Relaxed surfaces of Li2CaO (P4/nmm)

Miller indices refer to the conventional cell with roughly a = 3.4 Å, c = 36.2 Å. A slab's termination, or an adsorbate's site, needn't be the most stable one. Unless it was free, the lattice is the bulk crystal's, which may come from another functional.

A (001) slab (6 Ca, 12 Li and 6 O atoms), relaxed in r2SCAN with the first 17 atoms held:
24
Lattice="3.3905 0 0 0 3.3905 0 0 0 49.2984" pbc="T T F"
Li 0.848 0.848 12.973
Li 2.543 2.543 14.825
Li 0.848 0.848 16.649
Li 2.543 2.543 18.491
Li 0.848 0.848 20.288
Li 2.543 2.543 22.114
Li 0.848 0.848 24
O 0.848 0.848 25.977
Ca 2.543 2.543 25.969
O 2.543 2.543 28.35
Ca 0.848 0.848 28.354
O 0.848 0.848 30.754
Ca 2.543 2.543 30.752
Ca 0.848 0.848 33.15
O 2.543 2.543 33.148
Ca 2.543 2.543 35.548
O 0.848 0.848 35.553
Li 2.543 2.543 7.505
Li 0.848 0.848 9.401
Li 2.543 2.543 11.185
Ca 0.848 0.848 37.934
O 2.543 2.543 37.922
Li 2.543 2.543 39.881
Li 0.848 0.848 41.747

A (001) slab (6 Ca, 12 Li and 6 O atoms), relaxed in r2SCAN with the first 18 atoms held:
24
Lattice="3.3905 0 0 0 3.3905 0 0 0 49.2816" pbc="T T F"
Li 0.848 0.848 13.009
Li 2.543 2.543 14.852
Li 0.848 0.848 16.649
Li 2.543 2.543 18.474
Li 0.848 0.848 20.361
O 0.848 0.848 22.338
Ca 2.543 2.543 22.33
Ca 0.848 0.848 24.715
O 2.543 2.543 24.71
O 0.848 0.848 27.114
Ca 2.543 2.543 27.113
Ca 0.848 0.848 29.51
O 2.543 2.543 29.509
O 0.848 0.848 31.913
Ca 2.543 2.543 31.909
Ca 0.848 0.848 34.293
O 2.543 2.543 34.285
Li 2.543 2.543 36.263
Li 2.543 2.543 7.56
Li 0.848 0.848 9.457
Li 2.543 2.543 11.253
Li 0.848 0.848 38.153
Li 2.543 2.543 40.02
Li 0.848 0.848 41.925

A (110) slab (30 Ca, 60 Li and 30 O atoms), relaxed in r2SCAN:
120
Lattice="4.7949 0 0 0 36.104 0 0 0 24.6098" pbc="T T F"
Li 2.397 7.681 7.258
Li 0 28.423 7.258
Li 2.397 11.597 7.442
Li 0 24.507 7.442
Ca 0 1.173 7.541
Ca 2.397 3.519 7.53
Ca 0 5.811 7.526
Ca 2.397 30.293 7.526
Ca 0 32.585 7.53
Ca 2.397 34.931 7.541
O 2.397 1.173 7.573
O 0 3.529 7.576
O 2.397 5.836 7.56
Li 0 9.743 7.561
Li 2.397 15.253 7.592
Li 0 17.118 7.638
Li 2.397 18.986 7.638
Li 0 20.851 7.592
Li 2.397 26.361 7.561
O 0 30.268 7.56
O 2.397 32.575 7.576
O 0 34.931 7.573
Li 0 13.427 7.675
Li 2.397 22.677 7.675
Li 2.397 9.746 9.747
Li 0 26.358 9.747
Li 0 7.889 9.837
Li 2.397 28.215 9.837
O 0 1.188 9.909
Ca 2.397 1.19 9.916
Ca 0 3.562 9.922
O 2.397 3.577 9.908
O 0 5.94 9.879
Ca 2.397 5.95 9.889
Li 0 11.569 9.915
Li 2.397 13.348 9.864
Li 0 15.291 9.939
Li 2.397 17.091 9.905
Li 0 19.013 9.905
Li 2.397 20.813 9.939
Li 0 22.756 9.864
Li 2.397 24.535 9.915
Ca 0 30.155 9.889
O 2.397 30.164 9.879
O 0 32.527 9.908
Ca 2.397 32.542 9.922
Ca 0 34.914 9.916
O 2.397 34.916 9.909
Ca 0 1.191 12.305
O 2.397 1.193 12.305
O 0 3.595 12.305
Ca 2.397 3.588 12.305
Ca 0 5.969 12.305
O 2.397 5.962 12.305
Li 2.397 7.934 12.305
Li 0 9.75 12.305
Li 2.397 11.505 12.305
Li 0 13.392 12.305
Li 2.397 15.218 12.305
Li 0 17.162 12.305
Li 2.397 18.942 12.305
Li 0 20.886 12.305
Li 2.397 22.712 12.305
Li 0 24.599 12.305
Li 2.397 26.354 12.305
Li 0 28.17 12.305
O 0 30.142 12.305
Ca 2.397 30.135 12.305
Ca 0 32.516 12.305
O 2.397 32.509 12.305
O 0 34.911 12.305
Ca 2.397 34.913 12.305
O 0 1.188 14.701
Ca 2.397 1.19 14.694
Ca 0 3.562 14.688
O 2.397 3.577 14.702
O 0 5.94 14.73
Ca 2.397 5.95 14.72
Li 0 11.569 14.695
Li 2.397 13.348 14.746
Li 0 15.291 14.67
Li 2.397 17.091 14.705
Li 0 19.013 14.705
Li 2.397 20.813 14.67
Li 0 22.756 14.746
Li 2.397 24.535 14.695
Ca 0 30.155 14.72
O 2.397 30.164 14.73
O 0 32.527 14.702
Ca 2.397 32.542 14.688
Ca 0 34.914 14.694
O 2.397 34.916 14.701
Li 0 7.889 14.773
Li 2.397 28.215 14.773
Li 2.397 9.746 14.863
Li 0 26.358 14.863
Li 0 13.427 16.935
Li 2.397 22.677 16.935
O 2.397 1.173 17.037
O 0 3.529 17.033
O 2.397 5.836 17.049
Li 0 9.743 17.049
Li 2.397 15.253 17.018
Li 0 17.118 16.971
Li 2.397 18.986 16.971
Li 0 20.851 17.018
Li 2.397 26.361 17.049
O 0 30.268 17.049
O 2.397 32.575 17.033
O 0 34.931 17.037
Ca 0 1.173 17.069
Ca 2.397 3.519 17.08
Ca 0 5.811 17.084
Ca 2.397 30.293 17.084
Ca 0 32.585 17.08
Ca 2.397 34.931 17.069
Li 2.397 11.597 17.168
Li 0 24.507 17.168
Li 2.397 7.681 17.352
Li 0 28.423 17.352

A (111) slab (30 Ca, 60 Li and 30 O atoms), relaxed in r2SCAN with the first 45 atoms held:
120
Lattice="4.7949 0 0 2.3975 36.1835 0 0 0 26.8599" pbc="T T F"
O 2.397 32.193 11.283
Ca 4.795 32.197 11.283
Ca 2.397 34.59 11.442
O 4.795 34.592 11.442
Ca 2.397 0.799 11.601
O 4.795 0.797 11.601
O 2.397 3.196 11.76
Ca 4.795 3.192 11.76
Ca 2.397 5.571 11.918
O 4.795 5.563 11.917
Li 4.795 7.536 12.048
Li 2.397 9.419 12.173
Li 4.795 11.24 12.294
Li 2.397 13.033 12.413
Li 4.795 14.872 12.536
Li 2.397 16.691 12.656
Li 4.795 18.539 12.779
Li 2.397 20.359 12.9
Li 4.795 22.197 13.022
Li 2.397 23.99 13.141
Li 4.795 25.812 13.262
Li 2.397 27.694 13.387
O 2.397 29.667 13.518
Ca 4.795 29.659 13.517
Ca 2.397 32.038 13.675
O 4.795 32.034 13.675
O 2.397 34.433 13.834
Ca 4.795 34.431 13.834
O 2.397 0.639 13.993
Ca 4.795 0.64 13.993
Ca 2.397 3.033 14.152
O 4.795 3.038 14.152
O 2.397 5.405 14.31
Ca 4.795 5.413 14.31
Li 2.397 7.377 14.441
Li 4.795 9.26 14.566
Li 2.397 11.081 14.687
Li 4.795 12.874 14.806
Li 2.397 14.713 14.928
Li 4.795 16.533 15.049
Li 2.397 18.38 15.171
Li 4.795 20.2 15.292
Li 2.397 22.038 15.414
Li 4.795 23.831 15.533
Li 2.397 25.653 15.654
Li 4.795 11.208 7.578
Li 2.397 13.309 7.736
Li 4.795 15.11 7.837
Li 2.397 16.956 8.001
Li 4.795 18.813 8.069
Li 2.397 20.669 8.18
Li 4.795 22.495 8.349
Li 2.397 24.34 8.315
Li 2.397 28.281 8.374
Li 4.795 26.196 8.552
Ca 4.795 30.132 8.749
O 2.397 30.105 8.791
Ca 2.397 32.426 8.911
O 4.795 32.41 8.955
O 2.397 34.772 9.114
Ca 4.795 34.775 9.084
Ca 4.795 0.947 9.241
O 2.397 0.944 9.271
Ca 2.397 3.305 9.386
O 4.795 3.313 9.432
Li 2.397 7.503 9.365
Ca 4.795 5.606 9.549
O 2.397 5.627 9.585
Li 2.397 11.224 9.792
Li 4.795 13.07 9.942
Li 4.795 9.468 9.963
Li 2.397 14.99 10.16
Li 4.795 16.816 10.244
Li 2.397 18.699 10.378
Li 4.795 20.494 10.494
Li 2.397 22.394 10.574
Li 4.795 24.166 10.743
Li 2.397 26.027 10.751
Li 4.795 27.898 10.929
Ca 2.397 29.833 11.106
O 4.795 29.84 11.094
Li 4.795 27.572 15.837
Ca 2.397 29.523 15.922
O 4.795 29.526 15.931
O 2.397 31.891 16.066
Ca 4.795 31.909 16.051
Ca 2.397 34.28 16.213
O 4.795 34.278 16.224
Ca 2.397 0.472 16.371
O 4.795 0.471 16.382
Ca 4.795 2.845 16.525
O 2.397 2.859 16.541
Ca 2.397 5.226 16.716
O 4.795 5.224 16.733
Li 4.795 7.187 16.918
Li 4.795 10.908 16.918
Li 2.397 9.077 17.103
Li 2.397 12.643 17.245
Li 4.795 14.548 17.256
Li 2.397 16.39 17.331
Li 4.795 18.219 17.471
Li 2.397 20.052 17.6
Li 4.795 21.881 17.693
Li 2.397 23.704 17.891
Li 4.795 25.566 17.94
O 2.397 29.471 18.247
Ca 4.795 29.5 18.29
Li 2.397 27.606 18.402
Ca 2.397 31.791 18.439
O 4.795 31.781 18.392
O 2.397 34.136 18.551
Ca 4.795 34.135 18.585
O 2.397 0.296 18.707
Ca 4.795 0.295 18.74
Ca 2.397 2.635 18.908
O 4.795 2.65 18.862
O 2.397 4.95 19.028
Ca 4.795 4.925 19.067
Li 4.795 8.93 19.307
Li 2.397 6.752 19.461

A (110) slab (30 Ca, 60 Li and 30 O atoms), relaxed in r2SCAN:
120
Lattice="4.7949 0 0 0 36.421 0 0 0 26.6893" pbc="T T F"
Li 2.397 8.93 7.245
Li 0 11.09 7.592
Li 2.397 13.159 7.708
Li 2.397 17.347 7.811
Li 0 15.206 7.945
Li 0 26.974 8.344
Li 2.397 6.027 8.434
Ca 2.397 28.881 8.536
Ca 0 31.182 8.548
O 0 1.845 8.638
Ca 2.397 1.832 8.597
Ca 0 4.134 8.609
O 0 28.845 8.574
O 2.397 31.174 8.591
O 0 33.54 8.602
Ca 2.397 33.54 8.57
Ca 0 35.897 8.586
O 2.397 35.897 8.619
O 2.397 4.164 8.662
Li 2.397 24.663 8.839
Li 0 8.339 9.062
Li 0 22.237 9.201
Li 2.397 10.792 9.53
Li 2.397 20.052 9.518
Li 0 17.751 9.721
Li 0 12.959 9.824
Li 2.397 15.242 9.875
Li 2.397 26.793 10.846
Li 0 24.818 10.91
Ca 0 28.745 10.899
O 2.397 28.758 10.884
O 0 31.123 10.92
Ca 2.397 31.137 10.936
Ca 0 33.511 10.944
O 2.397 33.513 10.937
Ca 0 1.845 10.985
O 2.397 1.857 10.971
O 0 4.222 10.964
Ca 2.397 4.229 10.984
Li 0 6.157 10.979
Li 2.397 8.13 11.004
O 0 35.89 10.952
Ca 2.397 35.891 10.961
Li 2.397 22.566 11.271
Li 0 10.412 11.436
Li 2.397 17.768 11.497
Li 0 20.245 11.496
Li 0 15.281 11.646
Li 2.397 12.798 11.69
Li 0 17.709 13.306
Li 2.397 20.226 13.283
Li 0 22.726 13.307
Li 2.397 24.876 13.319
Li 0 26.756 13.293
O 0 28.73 13.303
Ca 2.397 28.719 13.297
Ca 0 31.101 13.319
O 2.397 31.095 13.32
O 0 33.494 13.336
Ca 2.397 33.495 13.336
Ca 2.397 1.848 13.371
O 0 1.854 13.37
Ca 0 4.231 13.392
O 2.397 4.219 13.386
Li 2.397 6.193 13.396
Li 0 8.073 13.37
Li 2.397 10.223 13.382
Li 0 12.723 13.407
Li 2.397 15.241 13.384
Ca 0 35.876 13.353
O 2.397 35.877 13.353
Li 2.397 17.668 15.043
Li 0 20.152 14.999
Li 2.397 12.704 15.193
Li 0 15.181 15.192
Li 2.397 22.537 15.254
Li 0 10.383 15.419
Li 0 24.819 15.686
Li 2.397 26.792 15.71
Ca 0 28.72 15.705
O 2.397 28.727 15.726
O 0 31.092 15.719
Ca 2.397 31.104 15.704
Ca 0 33.479 15.728
O 2.397 33.48 15.737
Ca 2.397 35.859 15.745
Ca 0 1.813 15.754
O 2.397 1.826 15.769
O 0 4.191 15.805
Ca 2.397 4.205 15.79
Li 0 6.156 15.843
Li 2.397 8.132 15.78
O 0 35.857 15.752
Li 0 17.708 16.814
Li 2.397 19.99 16.865
Li 2.397 15.198 16.968
Li 0 12.898 17.171
Li 0 22.157 17.159
Li 2.397 10.712 17.488
Li 2.397 24.61 17.627
Li 0 8.286 17.85
O 0 28.785 18.027
O 0 1.775 18.098
Ca 2.397 1.767 18.141
O 2.397 4.104 18.115
Ca 2.397 28.816 18.08
Ca 0 31.117 18.092
O 2.397 31.105 18.052
O 0 33.473 18.07
Ca 2.397 33.474 18.103
Ca 0 35.831 18.119
O 2.397 35.83 18.087
Ca 0 4.068 18.153
Li 2.397 5.975 18.346
Li 0 26.922 18.255
Li 2.397 17.743 18.745
Li 0 15.602 18.879
Li 0 19.79 18.982
Li 2.397 21.86 19.098
Li 0 24.019 19.445
